Relaxed crystal structures

BiI3 (R-3), relaxed in r2SCAN:
{"group": "R-3", "cell": {"a": 7.701, "c": 21.705}, "sites": [["Bi", "6c", 0, 0, 0.1668], ["I", "18f", 0.3349, 0.322, 0.0834]]}

BiO(IO3) (P21), relaxed in r2SCAN:
{"group": "P2_1", "cell": {"a": 4.227, "b": 4.278, "c": 11.136, "beta": 92.5}, "sites": [["Bi", "2a", 0.2136, 0.25, 0.1066], ["I", "2a", 0.8817, 0.6256, 0.3582], ["O", "2a", 0.7763, 0.1676, -0.0067], ["O", "2a", 0.7832, 0.4462, 0.2078], ["O", "2a", 0.2783, 0.7072, 0.3125], ["O", "2a", 0.928, 0.2509, 0.4331]]}

I2O5 (Cm), relaxed in r2SCAN:
{"group": "Cm", "cell": {"a": 4.436, "b": 13.044, "c": 4.442, "beta": 93.61}, "sites": [["O", "2a", 0, 0, 0.03], ["I", "4b", 0.8002, 0.1357, 0.0528], ["O", "4b", 0.175, 0.1921, 0.0291], ["O", "4b", 0.7595, 0.1323, 0.4459]]}

BaOI (R-3m), relaxed in r2SCAN:
{"group": "R-3m", "cell": {"a": 4.439, "c": 31.739}, "sites": [["I", "3a", 0, 0, 0], ["I", "3b", 0, 0, 0.5], ["O", "6c", 0, 0, 0.0692], ["Ba", "6c", 0, 0, 0.2489]]}

Ba2OI2 (P42/m), relaxed in r2SCAN:
{"group": "P4_2/m", "cell": {"a": 7.371, "c": 6.828}, "sites": [["Ba", "4j", 0.1788, 0.1755, 0], ["I", "4j", 0.7006, 0.3153, 0], ["O", "2e", 0, 0, 0.25]]}

I2O5 (C2), relaxed in PBEsol:
{"group": "I2", "cell": {"a": 6.019, "b": 3.956, "c": 9.214, "beta": 110.36}, "sites": [["I", "4c", -0.0588, 0.072, 0.1775], ["O", "2a", 0, 0.2937, 0], ["O", "4c", 0.1528, 0.323, 0.324], ["O", "4c", 0.8093, -0.128, 0.3623]]}
